Relaxed surfaces of CrB (Cmcm)

Miller indices refer to the conventional cell with roughly a = 2.9 Å, b = 7.8 Å, c = 2.9 Å. A slab's termination, or an adsorbate's site, needn't be the most stable one. Unless it was free, the lattice is the bulk crystal's, which may come from another functional.

A (111) slab (14 B and 14 Cr atoms), relaxed in PBEsol:
28
Lattice="4.0919 0 0 -1.0229 4.0187 0 0 0 26.8827" pbc="T T F"
B 2.552 3.963 7.163
Cr 1.491 0.5 7.498
B 1.5 2.674 7.605
Cr 3.537 2.037 7.761
B 0.517 3.314 9.116
Cr 2.533 3.946 9.332
Cr 1.533 1.485 9.638
B -0.517 2.091 9.842
B 2.56 2.809 11.104
Cr 0.513 3.414 11.249
Cr 3.573 0.963 11.669
B 1.53 1.567 11.82
B 0.51 2.293 13.067
Cr 2.557 2.895 13.231
Cr 1.533 0.455 13.651
B 3.58 1.057 13.815
B 2.56 1.784 15.062
Cr 0.517 2.388 15.213
Cr 2.554 3.955 15.633
B 1.53 0.541 15.779
B 0.516 1.259 17.04
Cr 2.557 1.865 17.245
Cr 0.534 3.423 17.551
B 3.573 0.036 17.766
Cr 0.553 1.313 19.122
B 2.59 0.676 19.277
Cr 2.599 2.85 19.385
B 0.516 3.406 19.719

A (010) slab (8 B and 8 Cr atoms), relaxed in PBEsol:
16
Lattice="2.8936 0 0 0 2.8933 0 0 0 28.2001" pbc="T T F"
Cr 0.723 0 7.244
B 2.17 1.447 7.702
B 0.723 1.447 8.749
Cr 2.17 0 9.412
Cr 0.723 1.447 11.015
B 2.17 0 11.648
B 0.723 0 12.662
Cr 2.17 1.447 13.283
Cr 0.723 0 14.917
B 2.17 1.447 15.538
B 0.723 1.447 16.552
Cr 2.17 0 17.185
Cr 0.723 1.447 18.788
B 2.17 0 19.451
B 0.723 0 20.498
Cr 2.17 1.447 20.956

A (130) slab (14 B and 14 Cr atoms), relaxed in PBEsol:
28
Lattice="2.8936 0 0 0 5.8257 0 0 0 26.6159" pbc="T T F"
B 0.723 3.597 7.161
Cr 0.723 1.435 7.575
B 2.17 2.913 7.596
Cr 2.17 5.069 7.7
B 0.723 5.699 9.091
Cr 0.723 3.524 9.329
Cr 2.17 1.419 9.531
B 2.17 5.018 9.832
B 0.723 2.058 11.011
Cr 0.723 5.726 11.256
Cr 2.17 3.542 11.49
B 2.17 1.382 11.757
B 0.723 4.211 12.927
Cr 0.723 2.044 13.191
Cr 2.17 5.704 13.425
B 2.17 3.536 13.689
B 0.723 0.54 14.859
Cr 0.723 4.206 15.126
Cr 2.17 2.021 15.359
B 2.17 5.689 15.605
B 0.723 2.729 16.784
Cr 0.723 0.502 17.085
Cr 2.17 4.224 17.287
B 2.17 2.048 17.525
Cr 0.723 2.678 18.916
Cr 2.17 0.486 19.041
B 0.723 4.835 19.019
B 2.17 4.15 19.455

A (131) slab (14 B and 14 Cr atoms), relaxed in PBEsol:
28
Lattice="4.0919 0 0 1.0233 4.952 0 0 0 24.5126" pbc="T T F"
B 0.517 1.289 7.345
Cr 2.523 4.333 7.287
B 4.593 4.885 7.45
Cr 2.514 1.705 7.884
Cr 4.612 3.005 8.661
B 3.605 4.911 8.972
B 2.564 3.497 9.139
Cr 0.502 0.451 9.376
Cr 2.551 1.721 10.352
B 1.525 3.648 10.554
B 0.503 2.226 10.709
Cr 3.576 4.137 10.954
Cr 0.508 0.46 11.963
B 3.582 2.38 12.161
B 2.554 0.944 12.352
Cr 1.537 2.864 12.549
Cr 3.584 4.139 13.559
B 1.542 1.098 13.804
B 1.543 4.628 13.958
Cr 3.585 1.603 14.161
Cr 1.542 2.873 15.137
B 4.595 4.779 15.373
B 3.554 3.365 15.541
Cr 1.525 0.319 15.852
Cr 3.622 1.619 16.628
B 2.566 3.391 17.063
B 1.528 2.035 17.168
Cr 4.637 3.943 17.225
